Relaxed crystal structures

Sr2NiFeO6 (Fm-3m), relaxed in r2SCAN+U:
{"group": "Fm-3m", "cell": {"a": 7.653}, "sites": [["Sr", "8c", 0.25, 0.25, 0.25], ["Fe", "4a", 0, 0, 0], ["Ni", "4b", 0.5, 0.5, 0.5], ["O", "24e", 0.2472, 0, 0]]}

Ba2FeTiO6 (P4/mmm), relaxed in r2SCAN+U:
{"group": "P4/mmm", "cell": {"a": 3.985, "c": 7.946}, "sites": [["Ba", "2h", 0.5, 0.5, 0.2465], ["Fe", "1a", 0, 0, 0], ["Ti", "1b", 0, 0, 0.5], ["O", "2f", 0, 0.5, 0], ["O", "2e", 0, 0.5, 0.5], ["O", "2g", 0, 0, 0.2495]]}

Ba2FeSnO6 (I4/mmm), relaxed in r2SCAN+U:
{"group": "I4/mmm", "cell": {"a": 5.679, "c": 8.283}, "sites": [["Ba", "4d", 0, 0.5, 0.25], ["Fe", "2a", 0, 0, 0], ["Sn", "2b", 0, 0, 0.5], ["O", "8h", 0.2388, 0.2388, 0], ["O", "4e", 0, 0, 0.2559]]}

Sr2FeSnO6 (P4/mmm), relaxed in r2SCAN+U:
{"group": "P4/mmm", "cell": {"a": 3.98, "c": 7.866}, "sites": [["Sr", "2h", 0.5, 0.5, 0.2344], ["Fe", "1a", 0, 0, 0], ["Sn", "1b", 0, 0, 0.5], ["O", "2f", 0, 0.5, 0], ["O", "2e", 0, 0.5, 0.5], ["O", "2g", 0, 0, 0.2382]]}
